Relaxed structures from a DFT study of the reaction SiMe3(NMe2) → SiMe3* + NMe2* (dissociative adsorption) on bare AlN(10-10)

They can include metastable forms and reference structures, such as a clean host or a free molecule. Learned potentials proposed many of the starting structures, and made any amorphous part.

A slab (Al48C5H15N49Si), relaxed in r2SCAN+rVV10 with the first 48 atoms held:
118
Lattice="10.556 0 0 -4.6852 8.7729 0 0 0 27.5" pbc="T T F"
N 8.3 0.931 6.001
N 0.482 2.393 6
N 3.22 3.856 6
N 5.958 5.318 6
N -1.861 6.78 6
N 0.877 8.242 6
Al 1.306 0.851 6.201
Al 4.044 2.313 6.201
Al 6.782 3.775 6.202
Al -1.037 5.237 6.201
Al 1.701 6.699 6.201
Al 4.439 8.161 6.201
Al 6.656 0.716 6.763
N 3.024 0.928 6.84
Al -1.162 2.178 6.763
N 5.762 2.39 6.84
Al 1.576 3.64 6.763
N -2.057 3.853 6.84
Al 4.313 5.102 6.763
N 0.681 5.315 6.84
Al -3.505 6.564 6.763
N 3.419 6.777 6.84
Al -0.767 8.026 6.763
N -4.399 8.239 6.84
N 6.92 0.221 8.64
N -0.898 1.683 8.64
N 1.84 3.146 8.64
N 4.577 4.608 8.64
N -3.241 6.07 8.64
N -0.503 7.532 8.64
Al -0.009 0.019 8.68
Al 2.728 1.482 8.68
Al 5.466 2.944 8.681
Al -2.352 4.406 8.681
Al 0.386 5.868 8.68
Al 3.124 7.33 8.68
Al 5.277 0.003 9.512
N 1.644 0.218 9.535
Al 8.015 1.465 9.512
N 4.381 1.68 9.535
Al 0.197 2.927 9.512
N 7.119 3.143 9.536
Al 2.934 4.389 9.512
N -0.699 4.605 9.535
Al 5.673 5.851 9.512
N 2.039 6.067 9.535
Al -2.146 7.314 9.512
N 4.777 7.529 9.535
Al 1.371 0.73 11.345
N 8.276 0.947 11.333
Al 4.107 2.194 11.344
N 0.47 2.408 11.318
Al 6.845 3.654 11.344
N 3.21 3.874 11.32
Al -0.976 5.128 11.344
N 5.951 5.335 11.319
Al 1.761 6.588 11.342
N -1.862 6.808 11.331
Al 4.496 8.05 11.346
N 0.869 8.258 11.32
Al 6.616 0.735 12.214
N 3.011 0.951 12.212
Al 9.372 2.21 12.168
N 5.75 2.413 12.21
Al 1.554 3.673 12.166
N -2.066 3.878 12.217
Al 4.296 5.14 12.166
N 0.669 5.34 12.215
Al -3.52 6.601 12.167
N 3.403 6.803 12.219
Al -0.763 8.07 12.209
N 6.141 8.261 12.219
N -0.885 1.66 14.011
N 1.844 3.115 13.996
N 4.598 4.589 13.996
N -3.229 6.046 14.008
N -0.471 7.534 14.042
N 6.897 0.194 14.056
Al 2.761 1.447 14.073
Al 5.477 2.9 14.069
Al -2.333 4.374 14.089
Al 0.404 5.849 14.078
Al 3.128 7.304 14.089
Al -4.677 8.759 14.094
Al 7.945 1.576 14.625
Al 0.132 3.051 14.635
Al 2.883 4.484 14.625
Al 5.606 5.975 14.633
Al -2.198 7.43 14.623
Al 5.21 0.112 14.924
N 1.659 0.197 14.856
N 4.375 1.702 14.858
N 7.127 3.124 14.85
N -0.687 4.595 14.862
N 2.057 6.024 14.86
N 4.779 7.514 14.867
H 0.193 6.419 16.648
H 2.435 7.352 16.753
N 0.654 8.484 16.942
H 2.406 0.927 17.004
H 6.224 2.814 16.978
H 7.379 0.311 17.08
H -1.195 7.447 17.122
H 2.963 2.576 17.161
C -0.126 7.255 17.271
C 2.076 8.215 17.314
C 2.956 1.605 17.663
Si 4.713 1.095 18.009
C 5.924 2.501 17.982
H 0.016 6.98 18.319
H 2.165 8.017 18.386
H 5.442 3.353 18.474
H 2.414 1.699 18.609
H 6.825 2.271 18.556
C 4.698 0.406 19.76
H -0.804 8.475 19.929
H 0.943 8.708 20.081
H 4.527 1.256 20.428

A slab (Al48C5H15N49Si), relaxed in r2SCAN+rVV10 with the first 48 atoms held:
118
Lattice="10.556 0 0 -4.6852 8.7729 0 0 0 27.5" pbc="T T F"
N 8.3 0.931 6.001
N 0.482 2.393 6
N 3.22 3.856 6
N 5.958 5.318 6
N -1.861 6.78 6
N 0.877 8.242 6
Al 1.306 0.851 6.201
Al 4.044 2.313 6.201
Al 6.782 3.775 6.202
Al -1.037 5.237 6.201
Al 1.701 6.699 6.201
Al 4.439 8.161 6.201
Al 6.656 0.716 6.763
N 3.024 0.928 6.84
Al -1.162 2.178 6.763
N 5.762 2.39 6.84
Al 1.576 3.64 6.763
N -2.057 3.853 6.84
Al 4.313 5.102 6.763
N 0.681 5.315 6.84
Al -3.505 6.564 6.763
N 3.419 6.777 6.84
Al -0.767 8.026 6.763
N -4.399 8.239 6.84
N 6.92 0.221 8.64
N -0.898 1.683 8.64
N 1.84 3.146 8.64
N 4.577 4.608 8.64
N -3.241 6.07 8.64
N -0.503 7.532 8.64
Al -0.009 0.019 8.68
Al 2.728 1.482 8.68
Al 5.466 2.944 8.681
Al -2.352 4.406 8.681
Al 0.386 5.868 8.68
Al 3.124 7.33 8.68
Al 5.277 0.003 9.512
N 1.644 0.218 9.535
Al 8.015 1.465 9.512
N 4.381 1.68 9.535
Al 0.197 2.927 9.512
N 7.119 3.143 9.536
Al 2.934 4.389 9.512
N -0.699 4.605 9.535
Al 5.673 5.851 9.512
N 2.039 6.067 9.535
Al -2.146 7.314 9.512
N 4.777 7.529 9.535
Al 1.371 0.73 11.344
N 8.276 0.947 11.333
Al 4.107 2.194 11.343
N 0.471 2.408 11.318
Al 6.846 3.654 11.344
N 3.21 3.874 11.32
Al -0.975 5.128 11.344
N 5.951 5.335 11.319
Al 1.761 6.588 11.342
N -1.861 6.808 11.331
Al 4.496 8.05 11.346
N 0.869 8.258 11.32
Al 6.617 0.735 12.213
N 3.012 0.951 12.211
Al 9.372 2.21 12.168
N 5.75 2.413 12.209
Al 1.554 3.674 12.166
N -2.066 3.878 12.216
Al 4.296 5.14 12.166
N 0.669 5.34 12.216
Al -3.52 6.601 12.167
N 3.403 6.803 12.219
Al -0.763 8.07 12.209
N 6.141 8.261 12.218
N -0.885 1.66 14.01
N 1.844 3.115 13.997
N 4.599 4.589 13.996
N -3.229 6.046 14.008
N -0.47 7.534 14.044
N 6.898 0.194 14.055
Al 2.761 1.448 14.072
Al 5.477 2.9 14.067
Al -2.333 4.374 14.089
Al 0.405 5.849 14.081
Al 3.128 7.304 14.09
Al -4.677 8.758 14.094
Al 7.946 1.576 14.624
Al 0.132 3.05 14.635
Al 2.884 4.483 14.627
Al 5.607 5.975 14.632
Al -2.197 7.429 14.623
N 7.128 3.123 14.848
Al 5.211 0.114 14.924
N 1.659 0.197 14.854
N 4.374 1.704 14.858
N -0.687 4.595 14.863
N 2.059 6.024 14.862
N 4.779 7.513 14.867
H 0.239 6.426 16.668
H 2.458 7.387 16.757
N 0.663 8.499 16.942
H 2.407 0.917 16.987
H 6.205 2.837 16.955
H 7.381 0.352 17.073
H -1.17 7.435 17.12
H 2.928 2.574 17.178
C -0.1 7.263 17.28
C 2.089 8.25 17.313
C 2.942 1.593 17.66
Si 4.709 1.113 18
C 5.9 2.535 17.96
H 0.038 7.002 18.333
H 5.404 3.387 18.437
H 2.183 8.06 18.386
H 6.8 2.324 18.544
H 2.396 1.658 18.606
C 4.717 0.444 19.759
H -0.757 8.485 19.943
H 5.666 0.015 20.087
H 4.514 1.298 20.413

A slab (Al48C5H15N49Si), relaxed in r2SCAN+rVV10 with the first 48 atoms held:
118
Lattice="10.556 0 0 -4.6852 8.7729 0 0 0 27.5" pbc="T T F"
N 8.3 0.931 6.001
N 0.482 2.393 6
N 3.22 3.856 6
N 5.958 5.318 6
N -1.861 6.78 6
N 0.877 8.242 6
Al 1.306 0.851 6.201
Al 4.044 2.313 6.201
Al 6.782 3.775 6.202
Al -1.037 5.237 6.201
Al 1.701 6.699 6.201
Al 4.439 8.161 6.201
Al 6.656 0.716 6.763
N 3.024 0.928 6.84
Al -1.162 2.178 6.763
N 5.762 2.39 6.84
Al 1.576 3.64 6.763
N -2.057 3.853 6.84
Al 4.313 5.102 6.763
N 0.681 5.315 6.84
Al -3.505 6.564 6.763
N 3.419 6.777 6.84
Al -0.767 8.026 6.763
N -4.399 8.239 6.84
N 6.92 0.221 8.64
N -0.898 1.683 8.64
N 1.84 3.146 8.64
N 4.577 4.608 8.64
N -3.241 6.07 8.64
N -0.503 7.532 8.64
Al -0.009 0.019 8.68
Al 2.728 1.482 8.68
Al 5.466 2.944 8.681
Al -2.352 4.406 8.681
Al 0.386 5.868 8.68
Al 3.124 7.33 8.68
Al 5.277 0.003 9.512
N 1.644 0.218 9.535
Al 8.015 1.465 9.512
N 4.381 1.68 9.535
Al 0.197 2.927 9.512
N 7.119 3.143 9.536
Al 2.934 4.389 9.512
N -0.699 4.605 9.535
Al 5.673 5.851 9.512
N 2.039 6.067 9.535
Al -2.146 7.314 9.512
N 4.777 7.529 9.535
Al 1.369 0.731 11.345
N 8.292 0.949 11.319
Al 4.102 2.204 11.342
N 0.479 2.413 11.32
Al 6.841 3.663 11.343
N 3.219 3.884 11.331
Al -0.979 5.127 11.343
N 5.947 5.333 11.325
Al 1.766 6.578 11.344
N -1.885 6.796 11.332
Al 4.504 8.041 11.343
N 0.865 8.255 11.317
Al 6.633 0.751 12.161
N 3.014 0.955 12.219
Al -1.177 2.217 12.162
N 5.745 2.416 12.212
Al 1.565 3.679 12.174
N -2.069 3.88 12.215
Al 4.314 5.142 12.219
N 0.664 5.337 12.218
Al 7.013 6.583 12.213
N 3.409 6.797 12.206
Al -0.79 8.059 12.165
N -4.409 8.26 12.213
N 6.925 0.187 13.987
N -0.873 1.661 13.99
N 1.858 3.132 14.015
N -0.496 7.509 14.007
Al 2.745 1.454 14.091
Al 5.485 2.92 14.078
Al 8.215 4.376 14.083
N 4.604 4.605 14.061
Al 0.404 5.837 14.09
N 7.3 6.043 14.061
Al 3.154 7.291 14.061
Al 5.871 8.746 14.074
Al 5.216 0.12 14.627
Al 7.967 1.552 14.612
Al 0.135 3.046 14.628
Al -2.219 7.438 14.624
Al 2.879 4.51 14.678
N 7.144 3.09 14.826
N 1.647 0.211 14.859
N 4.397 1.665 14.868
N -0.693 4.586 14.874
Al 5.617 5.949 14.92
N 2.046 6.063 14.851
N 4.767 7.537 14.857
H 3.886 3.355 16.501
H 7.756 4.677 16.825
H 2.401 4.373 16.863
H 2.939 7.189 16.941
N 5.886 5.676 16.992
H 5.967 7.8 16.993
H -3.015 6.994 17.11
H 6.41 3.615 17.169
C 3.365 3.994 17.236
C 6.832 4.591 17.397
C 6.498 6.962 17.439
Si 4.335 5.442 17.938
C 3.319 6.991 17.944
H 3.103 3.293 18.034
H 3.876 7.858 18.303
H 7.064 4.679 18.462
H 6.51 7.033 18.532
H 2.466 6.834 18.613
C 4.79 5.005 19.701
H 5.234 4.013 19.791
H 5.462 5.725 20.172
H 3.863 5.004 20.283

A slab (Al48C5H15N49Si), relaxed in r2SCAN+rVV10 with the first 48 atoms held:
118
Lattice="10.556 0 0 -4.6852 8.7729 0 0 0 27.5" pbc="T T F"
N 8.3 0.931 6.001
N 0.482 2.393 6
N 3.22 3.856 6
N 5.958 5.318 6
N -1.861 6.78 6
N 0.877 8.242 6
Al 1.306 0.851 6.201
Al 4.044 2.313 6.201
Al 6.782 3.775 6.202
Al -1.037 5.237 6.201
Al 1.701 6.699 6.201
Al 4.439 8.161 6.201
Al 6.656 0.716 6.763
N 3.024 0.928 6.84
Al -1.162 2.178 6.763
N 5.762 2.39 6.84
Al 1.576 3.64 6.763
N -2.057 3.852 6.84
Al 4.313 5.102 6.763
N 0.681 5.315 6.84
Al -3.505 6.564 6.763
N 3.419 6.777 6.84
Al -0.767 8.026 6.763
N -4.399 8.239 6.84
N 6.92 0.221 8.64
N -0.898 1.683 8.64
N 1.84 3.146 8.64
N 4.577 4.608 8.64
N -3.241 6.07 8.64
N -0.503 7.532 8.64
Al -0.01 0.019 8.68
Al 2.728 1.482 8.68
Al 5.466 2.944 8.681
Al -2.352 4.406 8.681
Al 0.386 5.868 8.68
Al 3.124 7.33 8.68
Al 5.277 0.003 9.512
N 1.644 0.218 9.535
Al 8.015 1.465 9.512
N 4.381 1.68 9.535
Al 0.197 2.927 9.512
N 7.119 3.143 9.536
Al 2.934 4.389 9.512
N -0.699 4.605 9.535
Al 5.673 5.851 9.512
N 2.038 6.067 9.535
Al -2.146 7.314 9.512
N 4.776 7.529 9.535
Al 1.371 0.73 11.344
N 8.276 0.947 11.333
Al 4.107 2.194 11.343
N 0.47 2.407 11.318
Al 6.845 3.654 11.344
N 3.21 3.874 11.32
Al -0.975 5.128 11.344
N 5.951 5.335 11.319
Al 1.761 6.588 11.342
N -1.861 6.808 11.331
Al 4.495 8.05 11.346
N 0.869 8.258 11.32
Al 6.617 0.735 12.213
N 3.011 0.951 12.211
Al 9.372 2.21 12.168
N 5.75 2.412 12.209
Al 1.554 3.673 12.166
N -2.066 3.878 12.217
Al 4.296 5.14 12.166
N 0.669 5.34 12.215
Al -3.52 6.601 12.167
N 3.403 6.803 12.219
Al -0.763 8.07 12.209
N 6.141 8.261 12.219
N -0.885 1.659 14.011
N 1.844 3.115 13.997
N 4.599 4.588 13.996
N -3.228 6.045 14.008
N -0.47 7.534 14.044
N 6.897 0.194 14.056
Al 2.761 1.447 14.072
Al 5.478 2.9 14.068
Al -2.333 4.374 14.089
Al 0.405 5.848 14.08
Al 3.128 7.303 14.089
Al -4.677 8.758 14.094
Al 7.946 1.575 14.625
Al 0.132 3.05 14.635
Al 2.884 4.482 14.627
Al 5.607 5.974 14.632
Al -2.197 7.429 14.622
N 7.128 3.123 14.849
Al 5.211 0.113 14.924
N 1.659 0.196 14.854
N 4.374 1.703 14.859
N -0.687 4.595 14.863
N 2.059 6.023 14.862
N 4.779 7.513 14.867
H 0.221 6.426 16.655
H 2.454 7.38 16.748
N 0.662 8.493 16.943
H 2.414 0.918 16.981
H 6.197 2.84 16.962
H 7.38 0.341 17.083
H -1.178 7.44 17.127
H 2.93 2.574 17.194
C -0.107 7.259 17.276
C 2.086 8.238 17.312
C 2.945 1.587 17.664
Si 4.711 1.105 18.004
C 5.903 2.526 17.967
H 0.039 6.988 18.325
H 2.178 8.035 18.383
H 6.81 2.309 18.539
H 5.412 3.372 18.46
H 2.394 1.639 18.608
C 4.72 0.429 19.762
H -0.751 8.465 19.94
H 5.67 0.004 20.087
H 4.511 1.278 20.42

A slab (Al48C5H15N49Si), relaxed in r2SCAN+rVV10 with the first 48 atoms held:
118
Lattice="10.556 0 0 -4.6852 8.7729 0 0 0 27.5" pbc="T T F"
N 8.3 0.931 6.001
N 0.482 2.393 6
N 3.22 3.856 6
N 5.958 5.318 6
N -1.861 6.78 6
N 0.877 8.242 6
Al 1.306 0.851 6.201
Al 4.044 2.313 6.201
Al 6.782 3.775 6.202
Al -1.037 5.237 6.201
Al 1.701 6.699 6.201
Al 4.439 8.161 6.201
Al 6.656 0.716 6.763
N 3.024 0.928 6.84
Al -1.162 2.178 6.763
N 5.762 2.39 6.84
Al 1.576 3.64 6.763
N -2.057 3.853 6.84
Al 4.313 5.102 6.763
N 0.681 5.315 6.84
Al -3.505 6.564 6.763
N 3.419 6.777 6.84
Al -0.767 8.026 6.763
N -4.399 8.239 6.84
N 6.92 0.221 8.64
N -0.898 1.683 8.64
N 1.84 3.146 8.64
N 4.577 4.608 8.64
N -3.241 6.07 8.64
N -0.503 7.532 8.64
Al -0.009 0.019 8.68
Al 2.728 1.482 8.68
Al 5.466 2.944 8.681
Al -2.352 4.406 8.681
Al 0.386 5.868 8.68
Al 3.124 7.33 8.68
Al 5.277 0.003 9.512
N 1.644 0.218 9.535
Al 8.015 1.465 9.512
N 4.381 1.68 9.535
Al 0.197 2.927 9.512
N 7.119 3.143 9.536
Al 2.934 4.389 9.512
N -0.699 4.605 9.535
Al 5.673 5.851 9.512
N 2.039 6.067 9.535
Al -2.146 7.314 9.512
N 4.777 7.529 9.535
Al 1.377 0.736 11.35
N 8.278 0.952 11.328
Al 4.102 2.202 11.336
N 0.479 2.411 11.326
Al 6.838 3.652 11.349
N 3.21 3.875 11.318
Al -0.98 5.125 11.34
N 5.945 5.33 11.326
Al 1.762 6.585 11.341
N -1.867 6.809 11.325
Al 4.5 8.053 11.341
N 0.868 8.259 11.314
Al 6.623 0.727 12.207
N 3.033 0.961 12.238
Al 9.374 2.21 12.169
N 5.729 2.399 12.237
Al 1.562 3.686 12.183
N 8.483 3.874 12.213
Al 4.282 5.141 12.182
N 0.66 5.34 12.2
Al -3.52 6.599 12.168
N 3.409 6.811 12.203
Al -0.76 8.06 12.203
N -4.407 8.265 12.215
N 6.895 0.218 14.029
N -0.882 1.657 14.012
N 1.869 3.114 14.012
N 4.587 4.568 14.008
N -3.227 6.043 14.011
N -0.489 7.551 14.013
Al 2.726 1.434 14.066
Al 5.507 2.92 14.062
Al -2.33 4.371 14.087
Al 0.403 5.859 14.066
Al 3.121 7.31 14.072
Al 5.879 8.754 14.09
Al 7.954 1.568 14.645
Al 0.14 3.049 14.623
Al 5.603 5.968 14.62
Al -2.191 7.418 14.649
Al 2.879 4.495 14.739
N -0.681 4.591 14.838
N 2.048 6.046 14.786
N 4.778 7.507 14.845
N 1.659 0.19 14.856
N 7.132 3.118 14.851
N 4.371 1.704 15.041
Al 0.604 8.74 14.989
Si 4.136 2.2 16.729
H 2.14 4.019 16.73
H 3.714 4.871 16.661
N 0.795 8.246 16.738
H 7.474 0.144 16.935
C 3.223 3.915 16.908
H -1.073 7.269 16.899
H 0.325 6.187 17.029
H 2.279 0.59 17.156
H 2.577 7.199 17.226
H 6.16 3.541 17.291
C -0.039 7.195 17.277
C 2.097 8.179 17.364
H 6.412 1.863 17.728
C 5.668 2.655 17.695
C 2.977 1.163 17.768
H 3.251 3.967 18.001
H 3.544 0.478 18.396
H 2.39 1.81 18.426
H -0.128 7.268 18.372
H 2.04 8.39 18.443
H 5.356 2.861 18.724

A slab (Al48C5H15N49Si), relaxed in r2SCAN+rVV10 with the first 48 atoms held:
118
Lattice="10.556 0 0 -4.6852 8.7729 0 0 0 27.5" pbc="T T F"
N 8.3 0.931 6.001
N 0.482 2.393 6
N 3.22 3.856 6
N 5.958 5.318 6
N -1.861 6.78 6
N 0.877 8.242 6
Al 1.306 0.851 6.201
Al 4.044 2.313 6.201
Al 6.782 3.775 6.202
Al -1.037 5.237 6.201
Al 1.701 6.699 6.201
Al 4.439 8.161 6.201
Al 6.656 0.716 6.763
N 3.024 0.928 6.84
Al -1.162 2.178 6.763
N 5.762 2.39 6.84
Al 1.576 3.64 6.763
N -2.057 3.853 6.84
Al 4.313 5.102 6.763
N 0.681 5.315 6.84
Al -3.505 6.564 6.763
N 3.419 6.777 6.84
Al -0.767 8.026 6.763
N -4.399 8.239 6.84
N 6.92 0.221 8.64
N -0.898 1.683 8.64
N 1.84 3.146 8.64
N 4.577 4.608 8.64
N -3.241 6.07 8.64
N -0.503 7.532 8.64
Al -0.009 0.019 8.68
Al 2.728 1.482 8.68
Al 5.466 2.944 8.681
Al -2.352 4.406 8.681
Al 0.386 5.868 8.68
Al 3.124 7.33 8.68
Al 5.277 0.003 9.512
N 1.644 0.218 9.535
Al 8.015 1.465 9.512
N 4.381 1.68 9.535
Al 0.197 2.927 9.512
N 7.119 3.143 9.536
Al 2.934 4.389 9.512
N -0.699 4.605 9.535
Al 5.673 5.851 9.512
N 2.039 6.067 9.535
Al -2.146 7.314 9.512
N 4.777 7.529 9.535
Al 1.377 0.737 11.348
N 8.278 0.952 11.327
Al 4.102 2.203 11.336
N 0.48 2.413 11.324
Al 6.836 3.653 11.348
N 3.211 3.873 11.316
Al -0.98 5.125 11.341
N 5.942 5.33 11.325
Al 1.763 6.583 11.34
N -1.866 6.81 11.327
Al 4.5 8.052 11.341
N 0.869 8.257 11.312
Al 6.622 0.725 12.205
N 3.035 0.958 12.239
Al -1.181 2.211 12.165
N 5.73 2.398 12.238
Al 1.567 3.687 12.188
N 8.48 3.874 12.214
Al 4.279 5.135 12.189
N 0.659 5.34 12.2
Al -3.522 6.598 12.166
N 3.411 6.809 12.2
Al -0.756 8.059 12.206
N -4.407 8.266 12.215
N 6.893 0.216 14.02
N -0.881 1.664 14.009
N 1.866 3.11 14.006
N 4.591 4.566 14.009
N 7.321 6.046 14.01
N -0.483 7.552 14.022
Al 2.721 1.432 14.06
Al 5.511 2.922 14.06
Al -2.335 4.375 14.087
Al 0.409 5.856 14.065
Al 3.12 7.303 14.065
Al -4.679 8.76 14.088
Al 7.954 1.563 14.634
Al 0.139 3.064 14.612
Al 5.591 5.977 14.613
Al -2.193 7.42 14.635
Al 2.89 4.471 14.801
N -0.69 4.603 14.844
N 2.054 6.037 14.784
N 4.771 7.521 14.846
N 1.658 0.191 14.863
N 7.134 3.115 14.859
Al 0.629 8.71 15.032
N 4.372 1.698 15.059
Si 4.103 2.209 16.71
N 3.206 3.85 16.672
H 1.283 2.968 16.931
H 2.079 7.81 16.916
C 1.005 8.022 16.864
H 4.97 5.007 16.974
H 0.526 7.041 16.957
H 1.327 4.746 17.057
H 3.44 5.909 17.097
H 2.018 0.93 17.226
H 6.304 3.287 17.209
C 1.856 3.821 17.299
C 3.939 4.966 17.33
C 2.982 1.097 17.705
C 5.652 2.559 17.689
H 3.445 0.118 17.823
H 6.235 1.644 17.791
H 0.744 8.592 17.753
H 1.934 3.712 18.384
H 3.975 4.822 18.413
H 2.833 1.512 18.706
H 5.392 2.895 18.696

A slab (Al48C5H15N49Si), relaxed in r2SCAN+rVV10 with the first 48 atoms held:
118
Lattice="10.556 0 0 -4.6852 8.7729 0 0 0 27.5" pbc="T T F"
N 8.3 0.931 6.001
N 0.482 2.393 6
N 3.22 3.856 6
N 5.958 5.318 6
N -1.861 6.78 6
N 0.877 8.242 6
Al 1.306 0.851 6.201
Al 4.044 2.313 6.201
Al 6.782 3.775 6.202
Al -1.037 5.237 6.201
Al 1.701 6.699 6.201
Al 4.439 8.161 6.201
Al 6.656 0.716 6.763
N 3.024 0.928 6.84
Al -1.162 2.178 6.763
N 5.762 2.39 6.84
Al 1.576 3.64 6.763
N -2.057 3.852 6.84
Al 4.313 5.102 6.763
N 0.681 5.315 6.84
Al -3.505 6.564 6.763
N 3.419 6.777 6.84
Al -0.767 8.026 6.763
N -4.399 8.239 6.84
N 6.92 0.221 8.64
N -0.898 1.683 8.64
N 1.84 3.146 8.64
N 4.577 4.608 8.64
N -3.241 6.07 8.64
N -0.503 7.532 8.64
Al -0.01 0.019 8.68
Al 2.728 1.482 8.68
Al 5.466 2.944 8.681
Al -2.352 4.406 8.681
Al 0.386 5.868 8.68
Al 3.124 7.33 8.68
Al 5.277 0.003 9.512
N 1.644 0.218 9.535
Al 8.015 1.465 9.512
N 4.381 1.68 9.535
Al 0.197 2.927 9.512
N 7.119 3.143 9.536
Al 2.934 4.389 9.512
N -0.699 4.605 9.535
Al 5.673 5.851 9.512
N 2.038 6.067 9.535
Al -2.146 7.314 9.512
N 4.776 7.529 9.535
Al 1.377 0.735 11.349
N 8.278 0.952 11.328
Al 4.102 2.202 11.336
N 0.479 2.411 11.326
Al 6.838 3.651 11.349
N 3.21 3.874 11.318
Al -0.98 5.125 11.339
N 5.945 5.33 11.325
Al 1.762 6.585 11.341
N -1.867 6.809 11.324
Al 4.501 8.053 11.341
N 0.869 8.259 11.314
Al 6.623 0.726 12.208
N 3.033 0.961 12.238
Al 9.374 2.21 12.169
N 5.73 2.398 12.238
Al 1.562 3.685 12.183
N 8.483 3.873 12.212
Al 4.283 5.141 12.181
N 0.66 5.339 12.199
Al -3.519 6.599 12.169
N 3.409 6.811 12.202
Al -0.761 8.06 12.202
N -4.407 8.264 12.215
N 6.895 0.217 14.031
N -0.881 1.655 14.012
N 1.871 3.112 14.013
N 4.588 4.566 14.006
N -3.226 6.042 14.011
N -0.489 7.55 14.01
Al 2.728 1.431 14.068
Al 5.507 2.918 14.063
Al -2.329 4.37 14.085
Al 0.403 5.858 14.063
Al 3.122 7.308 14.071
Al 5.88 8.752 14.089
Al 7.954 1.568 14.645
Al 0.141 3.048 14.623
Al 5.604 5.966 14.619
Al 2.88 4.496 14.735
Al -2.189 7.416 14.652
N -0.68 4.589 14.836
N 2.048 6.045 14.782
N 4.779 7.505 14.843
N 1.659 0.189 14.855
N 7.133 3.118 14.85
N 4.373 1.701 15.045
Al 0.603 8.735 14.99
H 3.747 4.87 16.65
Si 4.138 2.199 16.734
H 2.164 4.034 16.727
N 0.779 8.219 16.735
C 3.246 3.922 16.908
H -1.115 7.291 16.889
H 7.469 0.076 16.955
H 0.256 6.167 16.994
H 2.2 0.689 17.155
H 2.533 7.134 17.233
H 6.218 3.462 17.271
C -0.079 7.181 17.258
C 2.073 8.124 17.373
C 5.676 2.621 17.705
C 2.958 1.181 17.766
H 6.373 1.79 17.781
H 3.27 3.988 18
H 3.498 0.424 18.331
H -0.164 7.237 18.355
H 2.448 1.83 18.484
H 2.01 8.328 18.454
H 5.364 2.884 18.721
